Relaxed surfaces of AlZrNi2 (Fm-3m)

Miller indices refer to the conventional cell with roughly a = 6.1 Å. A slab's termination, or an adsorbate's site, needn't be the most stable one. Unless it was free, the lattice is the bulk crystal's, which may come from another functional.

A (110) slab (7 Al, 14 Ni and 7 Zr atoms), relaxed in r2SCAN:
28
Lattice="4.3017 0 0 0 6.0835 0 0 0 27.905" pbc="T T F"
Zr 0 3.042 7.338
Al 0 0 7.556
Ni 2.151 1.423 7.653
Ni 2.151 4.66 7.653
Ni 0 1.663 9.502
Ni 0 4.42 9.502
Al 2.151 3.042 9.57
Zr 2.151 0 9.691
Al 0 0 11.807
Ni 2.151 1.502 11.829
Zr 0 3.042 11.754
Ni 2.151 4.581 11.829
Zr 2.151 0 13.953
Ni 0 1.585 13.953
Al 2.151 3.042 13.953
Ni 0 4.498 13.953
Al 0 0 16.098
Ni 2.151 1.502 16.076
Ni 2.151 4.581 16.076
Zr 0 3.042 16.151
Zr 2.151 0 18.214
Al 2.151 3.042 18.335
Ni 0 1.663 18.403
Ni 0 4.42 18.403
Al 0 0 20.349
Ni 2.151 1.423 20.252
Ni 2.151 4.66 20.252
Zr 0 3.042 20.567

A (111) slab (4 Al, 8 Ni and 4 Zr atoms), relaxed in r2SCAN with the first 6 atoms held:
16
Lattice="4.3017 0 0 -2.1508 3.7254 0 0 0 28.1711" pbc="T T F"
Al 0 2.484 11.89
Ni 2.151 1.242 12.768
Zr 0 0 13.647
Ni 0 2.484 14.525
Al 2.151 1.242 15.403
Ni 0 0 16.281
Ni 2.151 1.242 7.784
Al 0 0 8.36
Ni 0 2.484 8.893
Zr 2.151 1.242 10.113
Ni 0 0 11.099
Zr 0 2.484 17.181
Ni 2.151 1.242 18.267
Al 0 0 18.955
Ni 0 2.484 19.796
Zr 2.151 1.242 20.691

A (331) slab (8 Al, 16 Ni and 8 Zr atoms), relaxed in r2SCAN with the first 12 atoms held:
32
Lattice="4.3017 0 0 2.1508 9.3753 0 0 0 25.8163" pbc="T T F"
Al 4.302 6.908 10.989
Ni 2.151 5.428 11.338
Zr 4.302 3.947 11.687
Ni 2.151 2.467 12.036
Al 4.302 0.987 12.385
Ni 4.302 8.882 12.734
Zr 2.151 7.402 13.083
Ni 4.302 5.921 13.432
Al 2.151 4.441 13.78
Ni 4.302 2.961 14.129
Zr 2.151 1.48 14.478
Ni 0 0 14.827
Zr 4.302 2.964 7.558
Ni 2.151 1.502 8.059
Al 4.302 0.007 8.303
Ni 4.302 7.988 8.733
Zr 2.151 6.36 8.795
Ni 4.302 4.879 9.246
Al 2.151 3.472 9.584
Ni 4.302 2.083 9.837
Zr 2.151 0.494 10.345
Ni 2.151 8.198 10.581
Al 4.302 7.905 15.194
Ni 2.151 6.556 15.532
Zr 4.302 4.859 15.826
Al 4.302 1.933 16.635
Ni 2.151 3.188 16.591
Ni 2.151 0.472 16.758
Ni 4.302 6.802 17.406
Zr 2.151 8.374 17.356
Al 2.151 5.393 17.819
Ni 4.302 4.081 18.013

A (221) slab (11 Al, 22 Ni and 11 Zr atoms), relaxed in r2SCAN with the first 18 atoms held:
44
Lattice="4.3017 0 0 0 12.905 0 0 0 26.1531" pbc="T T F"
Zr 0 4.302 11.049
Al 2.151 10.754 11.049
Ni 2.151 2.868 11.556
Ni 0 9.32 11.556
Al 0 1.434 12.063
Zr 2.151 7.886 12.063
Ni 2.151 0 12.57
Ni 0 6.453 12.57
Al 2.151 5.019 13.077
Zr 0 11.471 13.077
Ni 0 3.585 13.583
Ni 2.151 10.037 13.583
Zr 2.151 2.151 14.09
Al 0 8.603 14.09
Ni 0 0.717 14.597
Ni 2.151 7.169 14.597
Zr 0 5.736 15.104
Al 2.151 12.188 15.104
Ni 2.151 1.355 7.809
Zr 2.151 6.552 8.075
Al 0 0.051 8.151
Ni 0 5.155 8.698
Ni 2.151 11.606 8.717
Al 2.151 3.649 8.921
Zr 0 10.019 8.932
Ni 0 2.404 9.097
Ni 2.151 8.611 9.568
Al 0 7.213 10.036
Zr 2.151 0.806 10.061
Ni 2.151 5.779 10.425
Ni 0 12.045 10.548
Ni 0 10.898 15.605
Ni 2.151 4.258 15.728
Al 0 2.825 16.118
Zr 2.151 9.232 16.092
Ni 2.151 1.426 16.585
Ni 0 7.633 17.056
Zr 0 0.018 17.221
Al 2.151 6.389 17.232
Ni 2.151 11.336 17.436
Ni 0 4.882 17.455
Al 0 9.986 18.002
Zr 2.151 3.485 18.078
Ni 2.151 8.682 18.344
